Relaxed structures from a DFT study of CH4 adsorbed on bare Ge(100), with buckled dimers (p(2×2))

They can include metastable forms and reference structures, such as a clean host or a free molecule. Learned potentials proposed many of the starting structures, and made any amorphous part.

A slab (CGe56H20), relaxed in r2SCAN+rVV10 with the first 32 atoms held:
77
Lattice="11.3135 0 0 0 11.3135 0 0 0 27" pbc="T T F"
H 3.683 0.842 5.007
H 9.322 0.855 5
H 4.815 1.974 5.007
H 10.459 1.992 5
H 0.855 3.665 5
H 6.498 3.683 5.007
H 1.992 4.802 5
H 7.63 4.815 5.007
H 3.665 6.511 5
H 9.34 6.498 5.007
H 4.802 7.649 5
H 10.472 7.63 5.007
H 0.842 9.34 5.007
H 6.511 9.322 5
H 1.974 10.472 5.007
H 7.649 10.459 5
Ge 2.828 0 5.938
Ge 8.485 0 5.938
Ge 0 2.828 5.938
Ge 5.657 2.828 5.938
Ge 2.828 5.657 5.938
Ge 8.485 5.657 5.938
Ge 0 8.485 5.938
Ge 5.657 8.485 5.938
Ge 1.414 1.414 7.353
Ge 7.071 1.414 7.353
Ge 4.243 4.243 7.353
Ge 9.899 4.243 7.353
Ge 1.414 7.071 7.353
Ge 7.071 7.071 7.353
Ge 4.243 9.899 7.353
Ge 9.899 9.899 7.353
Ge 11.306 0.007 8.76
Ge 8.532 2.782 8.76
Ge 2.781 2.876 8.758
Ge 0.007 5.649 8.762
Ge 5.65 5.665 8.76
Ge 2.875 8.438 8.76
Ge 8.439 8.531 8.759
Ge 5.664 11.306 8.761
Ge 4.217 1.44 10.077
Ge 7.096 4.22 10.078
Ge 9.875 7.096 10.081
Ge 1.438 9.875 10.078
Ge 9.923 1.391 10.263
Ge 1.391 4.265 10.264
Ge 4.266 7.047 10.263
Ge 7.049 9.921 10.263
Ge 5.659 2.829 11.461
Ge 8.486 5.656 11.468
Ge 0.001 8.485 11.469
Ge 2.829 11.312 11.462
Ge 0.002 2.825 11.721
Ge 2.831 5.654 11.722
Ge 5.659 8.483 11.72
Ge 8.487 11.311 11.72
Ge 7.1 1.568 13.046
Ge 4.089 9.869 13.047
Ge 1.571 1.444 13.058
Ge 4.212 4.085 13.059
Ge 9.748 4.207 13.06
Ge 7.223 7.1 13.061
Ge 1.449 7.222 13.06
Ge 9.87 9.747 13.062
Ge 4.968 0.689 13.845
Ge 6.351 4.958 13.839
Ge 10.623 6.346 13.841
Ge 0.698 10.618 13.84
Ge 3.271 2.385 14.679
Ge 8.04 3.263 14.666
Ge 8.933 8.037 14.669
Ge 2.393 8.93 14.666
H 6.756 10.276 15.928
H 6.35 0.597 16.517
H 5.104 10.623 16.508
C 6.164 10.844 16.645
H 6.453 10.556 17.654

A slab (CGe56H20), relaxed in r2SCAN+rVV10 with the first 32 atoms held:
77
Lattice="11.3135 0 0 0 11.3135 0 0 0 27" pbc="T T F"
H 3.683 0.842 5.007
H 9.322 0.855 5
H 4.815 1.974 5.007
H 10.459 1.992 5
H 0.855 3.665 5
H 6.498 3.683 5.007
H 1.992 4.802 5
H 7.63 4.815 5.007
H 3.665 6.511 5
H 9.34 6.498 5.007
H 4.802 7.649 5
H 10.472 7.63 5.007
H 0.842 9.34 5.007
H 6.511 9.322 5
H 1.974 10.472 5.007
H 7.649 10.459 5
Ge 2.828 0 5.938
Ge 8.485 0 5.938
Ge 0 2.828 5.938
Ge 5.657 2.828 5.938
Ge 2.828 5.657 5.938
Ge 8.485 5.657 5.938
Ge 0 8.485 5.938
Ge 5.657 8.485 5.938
Ge 1.414 1.414 7.353
Ge 7.071 1.414 7.353
Ge 4.243 4.243 7.353
Ge 9.899 4.243 7.353
Ge 1.414 7.071 7.353
Ge 7.071 7.071 7.353
Ge 4.243 9.899 7.353
Ge 9.899 9.899 7.353
Ge 11.306 0.008 8.759
Ge 8.532 2.782 8.76
Ge 2.783 2.874 8.759
Ge 0.008 5.649 8.761
Ge 5.649 5.664 8.76
Ge 2.875 8.438 8.76
Ge 8.437 8.532 8.758
Ge 5.664 11.306 8.762
Ge 4.219 1.441 10.082
Ge 7.096 4.219 10.079
Ge 9.876 7.098 10.076
Ge 1.442 9.88 10.077
Ge 9.922 1.389 10.264
Ge 1.392 4.263 10.262
Ge 4.266 7.046 10.264
Ge 7.047 9.921 10.264
Ge 2.831 0.001 11.47
Ge 5.658 2.83 11.47
Ge 8.487 5.658 11.463
Ge 0.003 8.49 11.458
Ge 0.002 2.825 11.72
Ge 2.829 5.653 11.72
Ge 5.658 8.481 11.723
Ge 8.486 11.31 11.722
Ge 9.742 4.207 13.048
Ge 1.437 7.223 13.04
Ge 1.565 1.442 13.064
Ge 7.1 1.561 13.059
Ge 4.209 4.088 13.065
Ge 7.226 7.098 13.06
Ge 9.868 9.74 13.057
Ge 4.087 9.859 13.062
Ge 4.961 0.685 13.841
Ge 6.353 4.958 13.841
Ge 10.62 6.341 13.839
Ge 0.694 10.611 13.84
Ge 3.273 2.377 14.675
Ge 8.046 3.267 14.667
Ge 8.928 8.039 14.678
Ge 2.378 8.912 14.667
H 1.794 5.362 15.944
H 0.34 4.335 16.009
C 0.894 5.128 16.51
H 0.274 6.022 16.6
H 1.17 4.792 17.508

A slab (CGe56H20), relaxed in r2SCAN+rVV10 with the first 32 atoms held:
77
Lattice="11.3135 0 0 0 11.3135 0 0 0 27" pbc="T T F"
H 3.683 0.842 5.007
H 9.322 0.855 5
H 4.815 1.974 5.007
H 10.459 1.992 5
H 0.855 3.665 5
H 6.498 3.683 5.007
H 1.992 4.802 5
H 7.63 4.815 5.007
H 3.665 6.511 5
H 9.34 6.498 5.007
H 4.802 7.649 5
H 10.472 7.63 5.007
H 0.842 9.34 5.007
H 6.511 9.322 5
H 1.974 10.472 5.007
H 7.649 10.459 5
Ge 2.828 0 5.938
Ge 8.485 0 5.938
Ge 0 2.828 5.938
Ge 5.657 2.828 5.938
Ge 2.828 5.657 5.938
Ge 8.485 5.657 5.938
Ge 0 8.485 5.938
Ge 5.657 8.485 5.938
Ge 1.414 1.414 7.353
Ge 7.071 1.414 7.353
Ge 4.243 4.243 7.353
Ge 9.899 4.243 7.353
Ge 1.414 7.071 7.353
Ge 7.071 7.071 7.353
Ge 4.243 9.899 7.353
Ge 9.899 9.899 7.353
Ge 11.306 0.007 8.762
Ge 8.532 2.781 8.758
Ge 2.782 2.875 8.76
Ge 0.009 5.65 8.759
Ge 5.649 5.665 8.761
Ge 2.874 8.439 8.759
Ge 8.438 8.532 8.76
Ge 5.663 11.306 8.76
Ge 4.219 1.439 10.079
Ge 7.098 4.218 10.076
Ge 9.88 7.098 10.077
Ge 1.441 9.876 10.081
Ge 9.921 1.391 10.264
Ge 1.389 4.265 10.263
Ge 4.263 7.049 10.262
Ge 7.046 9.923 10.264
Ge 2.83 0.002 11.469
Ge 5.657 2.83 11.462
Ge 8.489 5.66 11.457
Ge 0 8.488 11.469
Ge 8.481 0.002 11.722
Ge 11.31 2.83 11.721
Ge 2.825 5.658 11.72
Ge 5.654 8.486 11.72
Ge 4.208 4.087 13.048
Ge 7.224 7.095 13.04
Ge 1.561 1.445 13.059
Ge 7.098 1.57 13.059
Ge 9.741 4.212 13.057
Ge 1.442 7.222 13.062
Ge 9.86 9.745 13.061
Ge 4.089 9.867 13.064
Ge 4.959 0.697 13.841
Ge 6.343 4.964 13.839
Ge 10.612 6.351 13.839
Ge 0.686 10.619 13.841
Ge 3.268 2.39 14.667
Ge 8.04 3.272 14.677
Ge 8.913 8.037 14.666
Ge 2.378 8.93 14.673
H 5.386 7.445 15.945
H 4.408 5.958 16.046
C 5.183 6.55 16.532
H 6.098 5.964 16.636
H 4.838 6.838 17.524

A slab (CGe56H20), relaxed in r2SCAN+rVV10 with the first 32 atoms held:
77
Lattice="11.3135 0 0 0 11.3135 0 0 0 27" pbc="T T F"
H 3.683 0.842 5.007
H 9.322 0.855 5
H 4.815 1.974 5.007
H 10.459 1.992 5
H 0.855 3.665 5
H 6.498 3.683 5.007
H 1.992 4.802 5
H 7.63 4.815 5.007
H 3.665 6.511 5
H 9.34 6.498 5.007
H 4.802 7.649 5
H 10.472 7.63 5.007
H 0.842 9.34 5.007
H 6.511 9.322 5
H 1.974 10.472 5.007
H 7.649 10.459 5
Ge 2.828 0 5.938
Ge 8.485 0 5.938
Ge 0 2.828 5.938
Ge 5.657 2.828 5.938
Ge 2.828 5.657 5.938
Ge 8.485 5.657 5.938
Ge 0 8.485 5.938
Ge 5.657 8.485 5.938
Ge 1.414 1.414 7.353
Ge 7.071 1.414 7.353
Ge 4.243 4.243 7.353
Ge 9.899 4.243 7.353
Ge 1.414 7.071 7.353
Ge 7.071 7.071 7.353
Ge 4.243 9.899 7.353
Ge 9.899 9.899 7.353
Ge 11.306 0.007 8.762
Ge 8.532 2.781 8.758
Ge 2.782 2.875 8.76
Ge 0.008 5.65 8.76
Ge 5.649 5.664 8.761
Ge 2.874 8.439 8.759
Ge 8.438 8.532 8.76
Ge 5.664 11.306 8.76
Ge 4.22 1.439 10.079
Ge 7.099 4.219 10.076
Ge 9.88 7.098 10.077
Ge 1.441 9.876 10.081
Ge 9.921 1.39 10.264
Ge 1.389 4.265 10.263
Ge 4.263 7.048 10.263
Ge 7.046 9.922 10.264
Ge 2.83 0.003 11.469
Ge 5.658 2.831 11.462
Ge 8.489 5.66 11.459
Ge 0.001 8.489 11.47
Ge 8.481 0.001 11.722
Ge 11.31 2.829 11.721
Ge 2.825 5.658 11.72
Ge 5.653 8.485 11.72
Ge 4.207 4.085 13.048
Ge 7.222 7.093 13.042
Ge 1.561 1.443 13.058
Ge 7.097 1.569 13.059
Ge 9.74 4.21 13.058
Ge 1.44 7.221 13.062
Ge 9.858 9.744 13.062
Ge 4.088 9.866 13.064
Ge 4.958 0.695 13.841
Ge 6.341 4.962 13.843
Ge 10.611 6.349 13.84
Ge 0.684 10.618 13.841
Ge 3.267 2.388 14.667
Ge 8.039 3.269 14.678
Ge 8.912 8.035 14.667
Ge 2.376 8.929 14.672
H 5.048 7.211 15.869
H 4.499 5.565 16.277
H 6.188 6.054 16.608
C 5.15 6.387 16.575
H 4.86 6.727 17.567
